Relaxed structures: P21/m V2O5(001) on Pnnm FeAs2(001)

3 cells of V2O5(001) on 2 of FeAs2(001), with [100] along [010]; the film is strained by −1.6% and −4.7% in the plane and +4.0% along its normal. The learned potential PET-MAD placed the film on the substrate, for up to three pairs of terminations. DFT then relaxed up to 6 Å on each side of the interface, with the rest of the substrate held and the rest of the film rigid, and the same atoms of each slab alone.

The interface (64 As, 32 Fe, 90 O and 36 V atoms), relaxed in r2SCAN+rVV10:
222
Lattice="0 5.9521 0 -10.4822 0 0 0 0 60.48" pbc="T T F"
As -6.957 0.884 7.892
As -1.716 0.884 7.892
As -8.764 5.07 7.889
As -3.522 5.07 7.889
Fe -7.859 2.978 8.018
Fe -2.618 2.978 8.018
As -9.552 2.15 9.238
As -4.311 2.15 9.238
As -6.167 3.803 9.237
As -0.926 3.803 9.237
Fe -10.479 0.001 9.252
Fe -5.237 0.001 9.252
As -6.927 0.822 10.708
As -1.686 0.822 10.708
Fe -7.861 2.977 10.738
Fe -2.62 2.977 10.738
As -8.791 5.133 10.709
As -3.55 5.133 10.709
Fe -10.48 0.001 12.14
Fe -5.239 0.001 12.14
As -9.543 2.162 12.13
As -4.301 2.162 12.13
As -6.179 3.789 12.13
As -0.938 3.789 12.13
As -6.926 0.818 13.563
As -1.685 0.818 13.563
Fe -7.862 2.976 13.563
Fe -2.621 2.976 13.563
As -8.797 5.134 13.563
As -3.556 5.134 13.563
Fe -5.241 0 14.994
Fe 0 0 14.994
As -9.547 2.158 14.994
As -4.306 2.158 14.994
As -6.177 3.794 14.994
As -0.936 3.794 14.994
As -6.926 0.818 16.426
As -1.685 0.818 16.426
Fe -7.862 2.976 16.426
Fe -2.621 2.976 16.426
As -8.797 5.134 16.426
As -3.556 5.134 16.426
Fe -5.241 0 17.858
Fe 0 0 17.858
As -9.547 2.158 17.858
As -4.306 2.158 17.858
As -6.177 3.794 17.858
As -0.936 3.794 17.858
As -6.926 0.818 19.29
As -1.685 0.818 19.29
Fe -7.862 2.976 19.29
Fe -2.621 2.976 19.29
As -8.797 5.134 19.29
As -3.556 5.134 19.29
Fe -5.241 0 20.722
Fe 0 0 20.722
As -9.547 2.158 20.722
As -4.306 2.158 20.722
As -6.177 3.794 20.722
As -0.936 3.794 20.722
As -6.926 0.818 22.153
As -1.685 0.818 22.153
Fe -7.862 2.976 22.153
Fe -2.621 2.976 22.153
As -8.797 5.134 22.153
As -3.556 5.134 22.153
Fe -5.241 0 23.585
Fe 0 0 23.585
As -9.547 2.158 23.585
As -4.306 2.158 23.585
As -6.177 3.794 23.585
As -0.936 3.794 23.585
As -6.923 0.815 25.023
As -1.687 0.814 25.022
Fe -7.856 2.976 25.017
Fe -2.627 2.975 25.032
As -8.79 5.133 25.013
As -3.56 5.137 25.035
As -9.543 2.15 26.436
As -4.325 2.154 26.435
As -0.92 3.802 26.431
Fe -10.473 5.948 26.412
As -6.175 3.801 26.452
Fe -5.243 5.951 26.473
As -6.921 0.825 27.919
As -1.694 0.806 27.882
Fe -7.845 2.981 27.871
Fe -2.627 2.977 27.863
As -8.797 5.139 27.905
As -3.571 5.136 27.964
As -9.538 2.114 29.197
As -4.362 2.227 29.169
As -0.887 3.734 29.168
Fe -0.052 5.931 29.172
As -6.177 3.807 29.288
Fe -5.244 0.047 29.356
O -6.633 0.332 30.719
O -0.618 0.204 30.815
O -3.994 0.005 30.863
O -7.144 2.447 32.213
O -3.742 2.356 32.224
O -0.276 2.441 32.223
V -7.145 0.616 32.254
V -3.749 0.517 32.411
O -8.951 0.578 32.354
V -0.242 0.564 32.393
O -5.454 0.579 33.04
O -2.007 0.571 33.009
O -7.267 4.814 33.131
O -3.715 4.734 33.23
O -0.164 4.799 33.212
V -7.217 3.296 33.729
V -0.223 3.251 33.735
V -3.72 3.201 33.76
O -8.956 2.919 34.213
O -5.482 2.947 34.214
O -1.963 2.932 34.22
O -7.281 1.178 34.49
O -0.16 1.181 34.489
O -3.729 1.207 34.615
V -5.503 0.918 35.083
V -1.962 0.912 35.073
V -8.95 1.015 35.207
O -5.484 5.339 35.617
O -1.958 5.33 35.608
O -8.963 5.387 35.634
O -7.226 3.613 35.879
O -3.719 3.571 35.916
O -0.209 3.591 35.904
O -1.914 1.762 36.545
V -5.464 3.627 36.528
V -1.962 3.623 36.529
V -8.954 3.7 36.518
O -5.536 1.772 36.553
O -8.949 1.787 36.667
O -7.203 0.141 38.034
O -3.709 0.141 38.034
O -0.215 0.141 38.034
O -8.95 4.005 38.044
O -5.456 4.005 38.044
O -1.962 4.005 38.044
O -7.203 2.362 39.493
O -3.709 2.362 39.493
O -0.215 2.362 39.493
V -7.204 0.511 39.565
V -3.709 0.511 39.565
V -0.215 0.511 39.565
O -8.95 0.526 40.183
O -5.456 0.526 40.183
O -1.962 0.526 40.183
O -7.203 4.737 40.467
O -3.709 4.737 40.467
O -0.215 4.737 40.467
V -7.203 3.193 40.986
V -3.708 3.193 40.986
V -0.214 3.193 40.986
O -8.95 2.909 41.496
O -5.455 2.909 41.496
O -1.961 2.909 41.496
O -7.202 1.2 41.86
O -3.708 1.2 41.86
O -0.214 1.2 41.86
V -8.95 0.917 42.371
V -5.455 0.917 42.371
V -1.961 0.917 42.371
O -8.949 5.325 42.89
O -5.455 5.325 42.89
O -1.961 5.325 42.89
O -7.203 3.584 43.171
O -3.708 3.584 43.171
O -0.214 3.584 43.171
V -8.95 3.6 43.789
V -5.456 3.6 43.789
V -1.962 3.6 43.789
O -8.949 1.748 43.862
O -5.455 1.748 43.862
O -1.961 1.748 43.862
O -7.203 0.106 45.31
O -3.709 0.106 45.31
O -0.215 0.106 45.31
O -8.95 3.969 45.32
O -5.456 3.969 45.32
O -1.962 3.969 45.32
V -7.204 0.471 46.827
V -3.71 0.471 46.827
V -0.216 0.471 46.827
O -7.203 2.327 46.769
O -3.709 2.327 46.769
O -0.215 2.327 46.769
O -8.954 0.487 47.421
O -5.46 0.487 47.421
O -1.966 0.487 47.421
O -7.211 4.694 47.764
O -3.717 4.694 47.764
O -0.223 4.694 47.764
V -7.207 3.151 48.255
V -3.713 3.151 48.255
V -0.219 3.151 48.255
O -8.954 2.875 48.769
O -5.46 2.875 48.769
O -1.966 2.875 48.769
O -7.209 1.157 49.157
O -3.715 1.157 49.157
O -0.221 1.157 49.157
V -8.957 0.899 49.684
V -5.463 0.899 49.684
V -1.969 0.899 49.684
O -8.959 5.303 50.163
O -5.465 5.303 50.163
O -1.971 5.303 50.163
O -7.203 3.551 50.483
O -3.709 3.551 50.483
O -0.215 3.551 50.483
V -8.934 3.584 51.094
V -5.44 3.584 51.094
V -1.946 3.584 51.094
O -8.957 1.705 51.174
O -5.463 1.705 51.174
O -1.969 1.705 51.174
O -8.924 4.019 52.586
O -5.43 4.019 52.586
O -1.936 4.019 52.586

The strained slab of P21/m V2O5(001) alone (90 O and 36 V atoms), relaxed in r2SCAN+rVV10:
126
Lattice="0 5.9521 0 -10.4822 0 0 0 0 35.84" pbc="T T F"
O -7.065 0.182 7.055
O -3.571 0.182 7.055
O -0.077 0.182 7.055
V -7.061 0.621 8.549
V -3.567 0.621 8.549
V -0.073 0.621 8.549
O -7.047 2.483 8.474
O -3.553 2.483 8.474
O -0.059 2.483 8.474
O -8.799 0.634 9.168
O -5.305 0.634 9.168
O -1.811 0.634 9.168
O -7.048 4.846 9.472
O -3.553 4.846 9.472
O -0.059 4.846 9.472
V -7.048 3.302 9.971
V -3.554 3.302 9.971
V -0.06 3.302 9.971
O -8.796 3.012 10.472
O -5.302 3.012 10.472
O -1.808 3.012 10.472
O -7.05 1.299 10.846
O -3.556 1.299 10.846
O -0.062 1.299 10.846
V -8.797 1 11.345
V -5.303 1 11.345
V -1.809 1 11.345
O -8.797 5.415 11.86
O -5.302 5.415 11.86
O -1.808 5.415 11.86
O -7.049 3.674 12.16
O -3.555 3.674 12.16
O -0.061 3.674 12.16
O -8.796 1.835 12.833
O -5.302 1.835 12.833
O -1.808 1.835 12.833
V -8.798 3.685 12.775
V -5.304 3.685 12.775
V -1.81 3.685 12.775
O -7.051 0.2 14.281
O -3.556 0.2 14.281
O -0.062 0.2 14.281
O -8.797 4.063 14.291
O -5.304 4.063 14.291
O -1.809 4.063 14.291
O -7.051 2.42 15.74
O -3.557 2.42 15.74
O -0.062 2.42 15.74
V -7.051 0.569 15.812
V -3.557 0.569 15.812
V -0.063 0.569 15.812
O -8.798 0.584 16.43
O -5.304 0.584 16.43
O -1.809 0.584 16.43
O -7.051 4.795 16.714
O -3.557 4.795 16.714
O -0.062 4.795 16.714
V -7.05 3.251 17.233
V -3.556 3.251 17.233
V -0.062 3.251 17.233
O -8.797 2.967 17.743
O -5.303 2.967 17.743
O -1.809 2.967 17.743
O -7.05 1.258 18.107
O -3.556 1.258 18.107
O -0.062 1.258 18.107
V -8.797 0.975 18.618
V -5.303 0.975 18.618
V -1.809 0.975 18.618
O -8.797 5.383 19.137
O -5.303 5.383 19.137
O -1.809 5.383 19.137
O -7.05 3.642 19.418
O -3.556 3.642 19.418
O -0.062 3.642 19.418
V -8.798 3.658 20.037
V -5.304 3.658 20.037
V -1.81 3.658 20.037
O -8.797 1.806 20.11
O -5.303 1.806 20.11
O -1.809 1.806 20.11
O -7.051 0.164 21.558
O -3.556 0.164 21.558
O -0.062 0.164 21.558
O -8.797 4.027 21.567
O -5.304 4.027 21.567
O -1.809 4.027 21.567
O -7.051 2.385 23.017
O -3.557 2.385 23.017
O -0.062 2.385 23.017
V -7.052 0.529 23.075
V -3.558 0.529 23.075
V -0.064 0.529 23.075
O -8.802 0.545 23.668
O -5.308 0.545 23.668
O -1.814 0.545 23.668
O -7.059 4.752 24.011
O -3.565 4.752 24.011
O -0.07 4.752 24.011
V -7.055 3.21 24.503
V -3.561 3.21 24.503
V -0.067 3.21 24.503
O -8.801 2.933 25.016
O -5.307 2.933 25.016
O -1.813 2.933 25.016
O -7.057 1.216 25.404
O -3.563 1.216 25.404
O -0.069 1.216 25.404
V -8.805 0.957 25.931
V -5.311 0.957 25.931
V -1.817 0.957 25.931
O -8.806 5.361 26.41
O -5.312 5.361 26.41
O -1.818 5.361 26.41
O -7.051 3.609 26.731
O -3.556 3.609 26.731
O -0.062 3.609 26.731
V -8.782 3.642 27.341
V -5.288 3.642 27.341
V -1.794 3.642 27.341
O -8.805 1.763 27.421
O -5.311 1.763 27.421
O -1.817 1.763 27.421
O -8.771 4.077 28.833
O -5.277 4.077 28.833
O -1.783 4.077 28.833
